Relaxed point defects in La3N4H3 (Fm-3m)

Each is one defect in a periodic cell, named by the atoms that it adds and removes. Nearby atoms may have rearranged, and its site needn't be the most stable one. Unless it was free, the lattice is the bulk crystal's, which may come from another functional.

One interstitial He atom (H24HeLa24N32), relaxed in r2SCAN with the lattice free:
81
Lattice="-0.0043 0.007 -10.5673 10.5901 -0.0055 0.0055 0.0055 -10.5771 0.007" pbc="T T T"
H 3.799 -5.271 -10.55
N 2.764 -5.248 -10.551
H 9.089 -10.561 -10.543
N 8.054 -10.538 -10.544
La 2.653 -8 -10.51
La 8.091 -7.878 -10.507
H 5.305 -6.794 -10.532
La 7.948 -2.719 -10.511
La 2.79 -2.591 -10.514
H 0.009 -1.511 -10.538
H 0.051 -10.554 -9.063
H 5.344 -5.27 -9.048
N 0.019 -10.545 -8.03
La 5.378 -8.058 -7.979
N 2.614 -7.869 -7.965
N 7.904 -7.875 -7.966
N 5.312 -5.26 -8.014
La 0.08 -2.769 -7.983
N 2.607 -2.585 -7.973
N 7.906 -2.584 -7.968
La 2.776 -5.333 -7.928
La 8.065 -0.047 -7.933
La 0.084 -7.892 -7.837
La 7.904 -5.338 -7.804
N 10.575 -5.297 -7.825
La 5.376 -2.609 -7.842
La 2.61 -0.047 -7.816
N 5.278 -0.005 -7.831
H 0.008 -5.294 -6.795
H 5.301 -0.008 -6.796
He 0.028 -10.571 -5.273
H 3.818 -10.559 -5.263
N 7.857 -10.565 -5.29
N 2.782 -10.541 -5.265
H 5.336 -9.053 -5.28
N 5.327 -8.017 -5.302
N 10.585 -7.818 -5.277
H 0.007 -6.779 -5.252
H 1.548 -5.311 -5.286
N 2.581 -5.274 -5.294
N 8.052 -5.253 -5.264
H 9.088 -5.275 -5.263
H 0.036 -3.783 -5.288
N 0.027 -2.747 -5.306
N 5.291 -2.551 -5.284
H 5.304 -1.517 -5.253
H 6.818 -0.021 -5.291
La 7.946 -8.007 -5.223
La 2.8 -7.879 -5.227
La 2.658 -2.719 -5.23
La 8.082 -2.597 -5.227
H 5.352 -10.565 -3.753
H 0.051 -5.271 -3.759
N 5.317 -10.553 -2.72
La 0.085 -8.054 -2.694
N 2.612 -7.876 -2.685
N 7.91 -7.876 -2.678
N 0.019 -5.263 -2.725
La 5.377 -2.772 -2.693
N 2.613 -2.585 -2.686
N 7.903 -2.59 -2.686
La 8.07 -5.34 -2.642
La 0.083 -2.613 -2.557
La 2.775 -0.048 -2.646
La 5.38 -7.902 -2.547
La 2.615 -5.338 -2.524
N 5.284 -5.297 -2.536
La 7.903 -0.052 -2.521
N 10.577 -0.01 -2.522
H 5.307 -5.299 -1.501
H 0.006 -0.008 -1.492
N 2.587 -10.566 -0.006
H 0.041 -9.052 0
N 0.034 -8.017 -0.021
N 5.293 -7.835 0.004
H 6.837 -5.313 -0.001
N 7.871 -5.281 -0.009
H 5.332 -3.775 0.001
N 5.325 -2.739 -0.02
N 10.587 -2.557 0.003
H 1.548 -0.022 -0.008
